Relaxed surfaces of BiFeO3 (Pcca)

Miller indices refer to the conventional cell with roughly a = 5.5 Å, b = 5.2 Å, c = 10.1 Å. A slab's termination, or an adsorbate's site, needn't be the most stable one. Unless it was free, the lattice is the bulk crystal's, which may come from another functional.

A (001) slab (16 Bi, 16 Fe and 48 O atoms), relaxed in r2SCAN+U:
80
Lattice="5.4557 0 0 0 10.4674 0 0 0 34.5469" pbc="T T F"
O 3.001 3.423 7.411
O 3.001 8.656 7.411
Bi 4.088 4.942 8.447
Bi 4.088 10.176 8.447
Fe 1.991 2.715 8.737
Fe 1.991 7.949 8.737
O 2.191 0.879 9.077
O 2.191 6.113 9.077
O 0.467 3.705 9.343
O 0.467 8.939 9.343
O 3.199 3.686 10.035
O 3.199 8.92 10.035
O 4.879 0.869 10.47
O 4.879 6.103 10.47
Bi 1.289 5.083 10.812
Bi 1.289 10.316 10.812
Fe 4.208 2.473 11.17
Fe 4.208 7.707 11.17
O 0.065 3.299 12.236
O 0.065 8.532 12.236
O 2.786 1.953 12.288
O 2.786 7.186 12.288
Fe 1.375 2.538 13.37
Fe 1.375 7.771 13.37
Bi 4.022 5.168 13.664
Bi 4.022 10.402 13.664
O 0.475 1.061 14.156
O 0.475 6.295 14.156
O 2.195 3.918 14.379
O 2.195 9.152 14.379
O 3.166 1.125 15.248
O 3.166 6.359 15.248
O 4.887 3.976 15.255
O 4.887 9.21 15.255
Bi 1.278 5.16 15.854
Bi 1.278 10.394 15.854
Fe 3.897 2.624 16.158
Fe 3.897 7.857 16.158
O 2.487 3.282 17.219
O 2.487 8.516 17.218
O 5.214 1.952 17.328
O 5.214 7.186 17.328
Fe 1.169 2.61 18.389
Fe 1.169 7.844 18.389
Bi 4.006 0.073 18.692
Bi 4.006 5.307 18.692
O 2.159 1.257 19.292
O 0.438 4.109 19.299
O 2.159 6.491 19.292
O 0.438 9.343 19.299
O 4.923 1.316 20.168
O 4.923 6.55 20.168
O 3.203 4.173 20.391
O 3.203 9.406 20.391
Bi 1.295 0.066 20.883
Bi 1.295 5.299 20.883
Fe 4.103 2.696 21.177
Fe 4.103 7.93 21.177
O 2.792 1.935 22.311
O 0.058 3.281 22.259
O 2.792 7.169 22.311
O 0.058 8.515 22.259
Fe 1.48 2.761 23.376
Fe 1.48 7.994 23.377
Bi 4.016 0.151 23.735
Bi 4.016 5.385 23.735
O 2.151 4.365 24.076
O 2.151 9.598 24.076
O 0.471 1.548 24.512
O 0.471 6.782 24.512
O 3.195 1.529 25.204
O 3.195 6.762 25.204
O 4.919 4.355 25.47
O 4.919 9.588 25.47
Fe 4.719 2.518 25.81
Fe 4.719 7.752 25.81
Bi 1.36 0.291 26.1
Bi 1.36 5.525 26.1
O 0.273 1.811 27.136
O 0.273 7.045 27.136

A (001) slab (16 Bi, 16 Fe and 48 O atoms), relaxed in r2SCAN+U:
80
Lattice="5.4557 0 0 0 10.4674 0 0 0 33.563" pbc="T T F"
Bi 1.364 0 7.92
O 3.151 1.23 7.868
O 5.032 4.004 7.868
Bi 1.364 5.233 7.92
O 3.151 6.464 7.864
O 5.033 9.237 7.864
Fe 4.092 2.617 8.474
Fe 4.092 7.851 8.47
O 0.248 1.562 9.236
O 2.479 3.672 9.236
O 0.248 6.796 9.234
O 2.479 8.905 9.234
Fe 1.364 2.617 10.393
Fe 1.364 7.851 10.391
Bi 4.092 0 10.65
Bi 4.092 5.234 10.65
O 2.278 1.249 11.308
O 0.45 3.984 11.308
O 2.278 6.483 11.307
O 0.45 9.218 11.307
O 4.982 1.21 12.244
O 3.202 4.024 12.244
O 4.982 6.444 12.244
O 3.202 9.257 12.244
Bi 1.364 -0.001 12.856
Bi 1.364 5.234 12.856
Fe 4.092 2.617 13.163
Fe 4.092 7.851 13.163
O 2.731 1.931 14.275
O 5.453 3.303 14.275
O 2.731 7.164 14.275
O 5.453 8.537 14.275
Fe 1.364 2.617 15.372
Fe 1.364 7.851 15.372
Bi 4.091 0 15.692
Bi 4.092 5.233 15.692
O 0.506 1.19 16.284
O 2.222 4.044 16.284
O 0.506 6.423 16.284
O 2.222 9.278 16.284
O 3.233 1.19 17.279
O 4.95 4.044 17.279
O 3.234 6.423 17.279
O 4.95 9.278 17.279
Bi 1.364 0 17.871
Bi 1.364 5.233 17.871
Fe 4.092 2.617 18.191
Fe 4.092 7.851 18.191
O 0.003 1.931 19.288
O 2.725 3.303 19.288
O 0.003 7.164 19.288
O 2.725 8.537 19.288
Fe 1.364 2.617 20.4
Fe 1.364 7.851 20.4
Bi 4.092 -0.001 20.707
Bi 4.092 5.234 20.707
O 2.254 1.21 21.319
O 0.474 4.024 21.319
O 2.254 6.444 21.319
O 0.474 9.257 21.319
O 5.006 1.249 22.255
O 3.178 3.984 22.255
O 5.006 6.483 22.256
O 3.178 9.218 22.256
Bi 1.364 0 22.913
Bi 1.364 5.234 22.913
Fe 4.092 2.617 23.17
Fe 4.092 7.851 23.172
O 2.976 1.562 24.327
O 5.207 3.672 24.327
O 2.976 6.796 24.329
O 5.207 8.905 24.329
Fe 1.364 2.617 25.089
Fe 1.364 7.851 25.093
Bi 4.092 0 25.643
Bi 4.092 5.233 25.643
O 0.423 1.23 25.695
O 2.305 4.004 25.695
O 0.423 6.464 25.699
O 2.305 9.237 25.699

A (012) slab (16 Bi, 16 Fe and 48 O atoms), relaxed in r2SCAN+U:
80
Lattice="5.4557 0 0 0 14.5065 0 0 0 27.689" pbc="T T F"
O 5.426 4.425 7.384
O 2.758 11.678 7.384
Bi 3.873 2.707 7.605
Bi 4.31 9.961 7.605
O 4.962 0.255 7.875
Fe 4.346 6.032 7.865
O 3.221 7.508 7.875
Fe 3.837 13.285 7.865
O 3.013 4.667 8.179
O 5.17 11.921 8.179
O 1.89 2.246 8.563
O 0.838 9.5 8.563
O 0.37 6.626 8.856
O 2.358 13.879 8.856
Fe 0.966 0.636 9.023
Fe 1.761 7.889 9.023
Bi 1.155 4.226 9.178
Bi 1.573 11.479 9.178
O 4.762 2.636 9.483
O 3.421 9.889 9.483
O 0.405 0.243 10.832
O 2.323 7.496 10.832
Fe 4.107 2.521 11.252
Bi 4.154 6.183 11.297
Fe 4.077 9.775 11.252
Bi 4.03 13.436 11.297
O 3.191 0.92 11.645
O 2.876 3.886 11.597
O 4.993 8.173 11.645
O 5.308 11.139 11.597
O 0.142 2.82 12.355
O 2.586 10.073 12.355
O 0.564 5.769 12.499
O 2.164 13.022 12.499
Bi 1.298 0.504 12.761
Fe 1.433 4.115 12.781
Bi 1.429 7.757 12.761
Fe 1.295 11.369 12.781
O 3.275 6.413 13.209
O 4.909 13.666 13.209
O 2.181 3.718 14.48
O 0.547 10.971 14.48
Bi 4.026 2.373 14.928
Fe 4.023 6.015 14.908
Bi 4.157 9.626 14.928
Fe 4.161 13.268 14.908
O 4.892 4.362 15.19
O 3.292 11.615 15.19
O 2.87 0.057 15.335
O 5.314 7.311 15.335
O 0.463 1.958 16.044
O 2.265 9.211 16.044
O 2.58 6.245 16.092
O 0.148 13.498 16.092
Fe 1.379 0.356 16.437
Bi 1.302 3.947 16.392
Fe 1.349 7.609 16.437
Bi 1.426 11.201 16.392
O 3.133 2.634 16.857
O 5.051 9.888 16.857
O 2.034 0.241 18.206
O 0.694 7.495 18.206
Bi 4.3 5.905 18.511
Bi 3.883 13.158 18.511
Fe 3.694 2.241 18.666
Fe 4.489 9.494 18.666
O 5.086 3.504 18.833
O 3.098 10.758 18.833
O 4.618 0.631 19.126
O 3.566 7.884 19.126
O 2.443 5.463 19.51
O 0.285 12.716 19.51
O 2.235 2.622 19.814
Fe 1.11 4.098 19.824
O 0.493 9.876 19.814
Fe 1.618 11.352 19.824
Bi 1.145 0.17 20.084
Bi 1.583 7.423 20.084
O 0.03 5.706 20.305
O 2.698 12.959 20.305

A (010) slab (8 Bi, 8 Fe and 24 O atoms), relaxed in r2SCAN+U with the first 16 atoms held:
40
Lattice="5.4557 0 0 0 10.0434 0 0 0 24.9274" pbc="T T F"
O 2.728 2.511 10.519
O 0 7.533 10.519
O 4.952 0.492 11.273
O 0.504 4.53 11.273
O 3.232 5.514 11.273
O 2.224 9.551 11.273
Bi 1.364 1.09 12.464
Bi 4.092 3.931 12.464
Bi 1.364 6.112 12.464
Bi 4.092 8.953 12.464
O 3.232 0.492 13.654
O 2.224 4.53 13.654
O 4.952 5.514 13.654
O 0.504 9.551 13.654
O 0 2.511 14.408
O 2.728 7.533 14.408
Bi 1.248 1.16 7.604
Bi 1.48 6.182 7.604
O 3.14 0.806 8.31
O 2.131 4.405 8.343
O 5.043 5.828 8.31
O 0.596 9.426 8.343
O 0.222 2.26 9.17
O 2.506 7.282 9.17
Fe 4.048 1.397 9.806
Fe 4.136 6.418 9.806
Fe 1.404 3.627 9.856
Fe 1.324 8.649 9.856
Fe 4.132 1.395 15.072
Fe 1.32 3.625 15.122
Fe 4.052 6.416 15.072
Fe 1.408 8.647 15.122
O 2.95 2.762 15.757
O 5.234 7.783 15.757
O 4.859 0.617 16.584
O 0.413 4.215 16.617
O 3.324 5.639 16.584
O 2.315 9.237 16.617
Bi 3.976 3.862 17.324
Bi 4.208 8.883 17.323

A (101) slab (24 Bi, 24 Fe and 72 O atoms), relaxed in r2SCAN+U with the first 44 atoms held:
120
Lattice="10.4674 0 0 0 11.4296 0 0 0 28.4257" pbc="T T F"
O 4.043 10.757 11.608
O 9.277 10.757 11.608
O 1.191 0.673 12.024
O 6.424 0.673 12.024
Fe 2.617 1.886 12.343
Fe 7.851 1.886 12.343
O 4.043 5.523 12.494
O 9.277 5.523 12.494
Bi 0 7.324 12.494
Bi 5.234 7.324 12.494
O 1.944 3.508 13.014
O 7.178 3.508 13.014
O 1.944 9.223 13.014
O 7.178 9.223 13.014
O 4.043 1.494 13.535
O 9.277 1.494 13.535
Bi 0 11.122 13.535
Bi 5.234 11.122 13.535
Fe 2.617 5.131 13.685
Fe 7.851 5.131 13.685
O 1.191 6.344 14.005
O 6.424 6.344 14.005
O 4.043 7.69 14.421
O 9.277 7.69 14.421
Fe 2.617 8.903 14.74
Fe 7.851 8.903 14.74
O 1.191 1.111 14.891
O 6.424 1.111 14.891
Bi 0 2.911 14.891
Bi 5.234 2.911 14.891
O 3.289 4.811 15.411
O 8.523 4.811 15.411
O 3.289 10.525 15.411
O 8.523 10.525 15.411
Bi 0 6.71 15.932
Bi 5.234 6.71 15.932
O 1.191 8.511 15.932
O 6.424 8.511 15.932
Fe 2.617 0.718 16.082
Fe 7.851 0.718 16.082
O 4.043 1.931 16.402
O 9.277 1.931 16.402
O 1.191 3.277 16.818
O 6.424 3.277 16.818
O 1.559 9.488 7.082
O 6.793 9.489 7.082
O 3.82 3.087 7.682
O 9.054 3.087 7.681
Bi 5.059 4.71 7.827
Bi 10.293 4.709 7.828
Fe 2.401 10.66 8.211
Fe 7.635 10.661 8.211
Bi 0.25 8.515 8.311
Bi 5.484 8.515 8.311
O 1.818 0.94 8.493
O 7.052 0.94 8.493
O 1.586 6.834 8.578
O 6.821 6.834 8.577
O 4.179 10.473 8.642
O 9.413 10.473 8.641
Fe 2.585 2.565 8.935
Fe 7.819 2.565 8.935
O 1.115 3.765 9.176
O 6.349 3.766 9.176
O 4.083 5.227 9.64
O 9.317 5.227 9.64
O 1.327 9.906 9.847
O 6.562 9.906 9.847
Bi 5.174 0.397 10.036
Bi 10.407 0.397 10.036
Fe 2.593 6.395 10.049
Fe 7.826 6.395 10.049
O 3.326 2.287 10.649
O 8.56 2.288 10.649
O 3.365 7.934 10.756
O 8.598 7.934 10.756
Bi 0.019 4.121 11.213
Bi 5.252 4.122 11.213
O 1.281 5.834 11.309
O 6.514 5.835 11.308
Fe 2.636 9.541 11.306
Fe 7.869 9.541 11.306
Fe 2.598 4.493 17.12
Fe 7.832 4.493 17.12
O 3.953 8.2 17.117
O 9.187 8.199 17.117
Bi 5.215 9.912 17.213
Bi 10.449 9.912 17.213
O 1.869 6.1 17.67
O 7.103 6.1 17.67
O 1.907 0.317 17.776
O 7.141 0.316 17.776
Bi 0.06 2.207 18.389
Bi 5.294 2.208 18.389
Fe 2.641 7.639 18.376
Fe 7.875 7.639 18.376
O 3.906 4.128 18.578
O 9.139 4.128 18.578
O 1.15 8.807 18.786
O 6.384 8.807 18.786
O 4.119 10.269 19.25
O 9.352 10.268 19.25
Fe 2.649 0.039 19.491
Fe 7.882 0.039 19.491
O 1.055 3.561 19.783
O 6.288 3.561 19.784
O 3.647 7.2 19.848
O 8.88 7.2 19.849
O 3.416 1.664 19.933
O 8.649 1.664 19.933
Bi 4.984 5.519 20.115
Bi 10.217 5.518 20.114
Fe 2.832 3.374 20.214
Fe 8.066 3.373 20.215
Bi 0.175 9.324 20.598
Bi 5.408 9.324 20.598
O 1.414 10.946 20.744
O 6.647 10.946 20.744
O 3.674 4.545 21.344
O 8.908 4.545 21.344
